Relaxed point defects in DyGaO3 (Pnma)

Each is one defect in a periodic cell, named by the atoms that it adds and removes. Nearby atoms may have rearranged, and its site needn't be the most stable one. Unless it was free, the lattice is the bulk crystal's, which may come from another functional.

One O vacancy (Dy16Ga16O47), relaxed in r2SCAN:
79
Lattice="0 0 10.4876 -5.5326 -7.5368 5.2438 5.5326 -7.5368 5.2438" pbc="T T T"
Ga -2.757 -3.783 2.64
Dy -0.37 -1.895 2.716
O 1.091 -3.359 3.646
O -1.681 -3.365 4.24
O -0.193 -5.655 4.679
Ga 0.004 -0.008 5.247
Dy 3.141 -5.655 5.327
Ga -0.003 -3.77 5.255
Dy -2.392 -5.634 5.362
O 0.198 -1.887 5.809
O -3.853 -7.124 6.268
O 1.688 -7.121 6.266
O 1.676 -4.191 6.263
O -1.093 -7.108 6.841
O 4.432 -7.139 6.825
O -1.104 -4.178 6.861
O -2.569 -9.417 7.313
O 2.956 -9.423 7.345
Dy 0.37 -5.644 7.781
Dy -0.363 -9.445 7.93
Ga -2.752 -7.54 7.872
Ga 2.762 -7.525 7.885
Ga 2.754 -3.771 7.857
Dy -0.39 -1.904 7.958
O -2.981 -5.651 8.444
O 2.573 -5.652 8.435
O 1.094 -10.893 8.903
O -4.441 -7.961 8.882
O 1.082 -7.957 8.885
O 1.072 -3.366 8.877
O -1.676 -10.906 9.466
O -1.674 -7.954 9.469
O 3.864 -7.956 9.464
O -1.693 -3.341 9.493
O -0.192 -13.191 9.92
O -0.205 -5.648 9.931
Dy -3.137 -9.428 10.378
Dy 2.387 -9.415 10.387
Ga -0.004 -11.303 10.494
Ga 0.002 -7.536 10.485
Ga 0.004 -3.768 10.491
Dy -2.393 -5.653 10.59
Dy 3.175 -5.617 10.587
O 0.189 -1.884 11.049
O 0.191 -9.418 11.061
O 1.646 -11.724 11.541
O -3.86 -7.112 11.515
O 1.681 -7.107 11.499
O 1.683 -4.169 11.507
O -1.081 -11.716 12.102
O -1.086 -7.125 12.097
O 4.443 -7.118 12.081
O -1.076 -4.175 12.103
O -2.574 -9.418 12.531
O 2.935 -9.422 12.55
Dy 0.359 -13.245 12.995
Dy 0.381 -5.646 13.009
Ga -2.784 -7.534 13.116
Ga 2.758 -7.54 13.097
Ga 2.691 -11.284 13.169
Dy -0.409 -9.406 13.198
O -2.969 -5.658 13.688
O 2.577 -5.654 13.66
O -4.439 -7.983 14.133
O 1.096 -7.984 14.129
O -1.696 -10.882 14.684
O -1.672 -7.964 14.7
O 3.86 -7.945 14.694
O -0.181 -13.206 15.154
Ga 0.129 -11.278 15.551
Dy -3.131 -9.423 15.646
Dy 2.424 -9.375 15.695
Ga -5.524 -7.539 15.708
Ga 0.002 -7.531 15.725
O 0.209 -9.391 16.288
O 1.703 -11.713 16.765
O -1.067 -11.693 17.292
Dy 0.365 -13.151 18.229
Ga -2.747 -11.306 18.342

One O vacancy (Dy16Ga16O47, charge +1, atomic moments summing to 0.6 μB), relaxed in r2SCAN:
79
Lattice="0 0 10.4876 -5.5326 -7.5368 5.2438 5.5326 -7.5368 5.2438" pbc="T T T"
Ga -2.769 -3.771 2.631
Dy -0.371 -1.889 2.726
O 1.09 -3.36 3.635
O -1.68 -3.375 4.237
O -0.184 -5.67 4.668
Ga 0.016 -3.779 5.231
Dy -2.389 -5.662 5.312
Dy 3.132 -5.654 5.32
O 0.194 -1.887 5.789
O -3.849 -7.132 6.262
O 1.687 -7.132 6.265
O 1.688 -4.189 6.263
O -1.09 -7.121 6.841
O 4.427 -7.14 6.83
O -1.058 -4.211 6.827
O -2.568 -9.424 7.314
O 2.958 -9.416 7.359
Dy 0.392 -5.669 7.773
Ga -2.666 -3.8 7.812
Ga -2.759 -7.532 7.864
Ga 2.769 -7.521 7.884
Ga 2.76 -3.765 7.867
Dy -0.359 -1.865 7.941
Dy -0.373 -9.417 7.974
O -2.994 -5.615 8.443
O 2.583 -5.641 8.434
O 1.087 -10.9 8.896
O -4.446 -7.936 8.876
O 1.085 -7.936 8.888
O 1.084 -3.343 8.883
O -1.68 -10.903 9.469
O -1.684 -7.937 9.464
O 3.86 -7.927 9.474
O -1.713 -3.347 9.457
O -0.207 -5.645 9.924
O -0.19 -13.186 9.954
Dy -3.143 -9.421 10.38
Dy 2.396 -9.412 10.376
Ga -0.004 -11.299 10.501
Ga -5.525 -7.527 10.484
Ga -0.004 -7.528 10.483
Ga 0.002 -3.768 10.478
Dy 3.137 -5.667 10.593
Dy -2.404 -5.646 10.587
O 0.191 -9.417 11.034
O 0.174 -1.888 11.045
O -3.869 -7.107 11.511
O 1.67 -7.129 11.514
O 1.679 -4.182 11.501
O 1.661 -11.724 11.562
O -1.062 -11.689 12.127
O -1.08 -7.149 12.105
O 4.442 -7.13 12.083
O -1.099 -4.177 12.079
O -2.593 -9.411 12.539
O 2.945 -9.448 12.546
Dy 0.355 -13.249 12.98
Dy 0.367 -5.639 12.998
Ga 2.749 -7.557 13.112
Ga -2.787 -7.531 13.106
Ga 2.762 -3.772 13.108
Dy -0.431 -9.385 13.167
O 2.561 -5.667 13.663
O -2.97 -5.649 13.651
O 1.104 -8.038 14.148
O -4.45 -7.942 14.133
O -1.654 -10.847 14.694
O -1.687 -7.943 14.707
O 3.863 -7.947 14.693
O -0.186 -13.155 15.148
Dy -3.143 -9.411 15.65
Dy 2.441 -9.38 15.713
Ga 0.004 -7.547 15.722
Ga 5.526 -7.544 15.723
Ga -0.033 -11.292 15.763
O 0.214 -9.425 16.295
O 1.679 -11.685 16.721
O -1.096 -11.73 17.336
Dy 0.358 -13.193 18.282
